Relaxed point defects in MoIr (Pmma)

Each is one defect in a periodic cell, named by the atoms that it adds and removes. Nearby atoms may have rearranged, and its site needn't be the most stable one. Unless it was free, the lattice is the bulk crystal's, which may come from another functional.

Al in place of one Mo atom (AlIr24Mo23), relaxed in r2SCAN:
48
Lattice="0 8.2791 -4.8191 0 8.2791 4.8191 8.8599 0 4.8191" pbc="T T T"
Al 1.107 8.279 -3.862
Ir 1.107 4.14 -1.561
Ir 1.107 6.894 -1.55
Ir 1.107 9.664 -1.55
Ir 1.107 12.418 -1.561
Mo 3.314 5.517 -0.823
Mo 3.331 8.279 -0.833
Mo 3.314 11.041 -0.823
Mo 1.107 2.81 0.827
Mo 1.107 5.525 0.823
Mo 5.558 5.526 0.824
Mo 1.107 8.279 0.822
Mo 5.497 8.279 0.81
Mo 1.107 11.034 0.823
Mo 5.558 11.032 0.824
Mo 1.107 13.748 0.827
Ir 3.327 1.376 1.544
Ir 7.748 6.903 1.544
Ir 7.748 9.656 1.544
Ir 3.327 15.182 1.544
Ir 3.322 4.145 1.558
Ir 3.318 6.901 1.563
Ir 3.318 9.657 1.563
Ir 3.322 12.413 1.558
Ir 5.542 1.377 3.243
Ir 5.533 6.902 3.243
Ir 5.533 9.656 3.243
Ir 5.542 15.181 3.243
Ir 5.537 4.14 3.257
Ir 1.107 6.909 3.268
Ir 1.107 9.65 3.268
Ir 5.537 12.419 3.257
Mo 7.749 2.775 3.985
Mo 3.326 5.505 3.985
Mo 7.76 5.517 3.996
Mo 3.357 8.279 4.011
Mo 7.744 8.279 3.986
Mo 7.76 11.041 3.996
Mo 3.326 11.054 3.985
Mo 7.749 13.784 3.985
Mo 5.517 5.526 5.643
Mo 5.578 8.279 5.629
Mo 5.517 11.032 5.643
Ir 7.753 4.145 6.377
Ir 7.757 6.901 6.382
Ir 7.757 9.657 6.382
Ir 7.753 12.413 6.377
Mo 7.718 8.279 8.83

Al in place of one Ir atom (AlIr23Mo24), relaxed in r2SCAN:
48
Lattice="0 8.2791 -4.8191 0 8.2791 4.8191 8.8599 0 4.8191" pbc="T T T"
Mo 1.107 8.24 -4.038
Ir 1.107 4.149 -1.582
Ir 1.107 6.922 -1.567
Al 1.107 9.659 -1.641
Ir 1.107 12.396 -1.567
Mo 3.319 5.519 -0.817
Mo 3.386 8.25 -0.819
Mo 3.386 11.068 -0.819
Mo 1.107 2.799 0.781
Mo 1.107 5.513 0.823
Mo 5.537 5.519 0.824
Mo 1.107 8.267 0.827
Mo 5.538 8.282 0.83
Mo 5.538 11.036 0.83
Mo 1.107 11.05 0.827
Mo 1.107 13.805 0.823
Ir 3.297 1.38 1.613
Ir 3.314 4.134 1.568
Ir 3.327 6.9 1.57
Ir 7.761 6.904 1.568
Ir 3.325 9.659 1.561
Ir 7.778 9.659 1.613
Ir 3.327 12.418 1.57
Ir 3.314 15.183 1.568
Ir 1.107 6.889 3.237
Ir 1.107 9.659 3.238
Ir 5.556 1.38 3.25
Ir 5.545 4.139 3.258
Ir 5.53 6.899 3.258
Ir 5.519 9.659 3.25
Ir 5.53 12.419 3.258
Ir 5.545 15.178 3.258
Mo 7.757 2.766 3.998
Mo 3.319 5.52 4.002
Mo 7.756 5.519 4.002
Mo 7.689 8.25 4
Mo 3.317 8.273 3.998
Mo 3.317 11.045 3.998
Mo 7.689 11.068 4
Mo 7.756 13.799 4.002
Mo 5.537 5.519 5.643
Mo 5.536 8.282 5.649
Mo 5.536 11.036 5.649
Ir 7.761 4.134 6.387
Ir 7.748 6.9 6.389
Ir 7.749 9.659 6.38
Ir 7.748 12.418 6.389
Mo 7.757 8.273 8.817
